Relaxed structures from a DFT study of gaseous As(OMe); name: methoxoarsenic

They can include metastable forms and fragments. An ion may have rearranged or come apart. Learned potentials proposed many of the starting structures.

The neutral form of As(OMe) (1 As, 1 C, 3 H and 1 O atoms, triplet), relaxed in ωB97X-D3(BJ):
6
pbc="F F F"
As 0.824 -1.367 1.613
C -0.165 0.335 -0.334
O -0.046 -1.011 0.113
H -0.74 0.318 -1.262
H -0.692 0.951 0.401
H 0.818 0.775 -0.531

The cation of As(OMe) (1 As, 1 C, 3 H and 1 O atoms, charge +1, doublet), relaxed in ωB97X-D3(BJ):
6
pbc="F F F"
As 2.13 -0.564 -0.706
C -0.483 0.17 0.204
O 0.469 -0.581 -0.632
H -1.052 -0.58 0.75
H -1.12 0.714 -0.489
H 0.056 0.84 0.873

The anion of As(OMe) (1 As, 1 C, 3 H and 1 O atoms, charge -1, doublet), relaxed in ωB97X-D3(BJ):
6
pbc="F F F"
As -2.205 0.366 0.507
C 0.478 -0.05 -0.099
O -0.782 -0.656 -0.122
H 0.509 0.861 -0.717
H 0.777 0.241 0.921
H 1.222 -0.763 -0.49
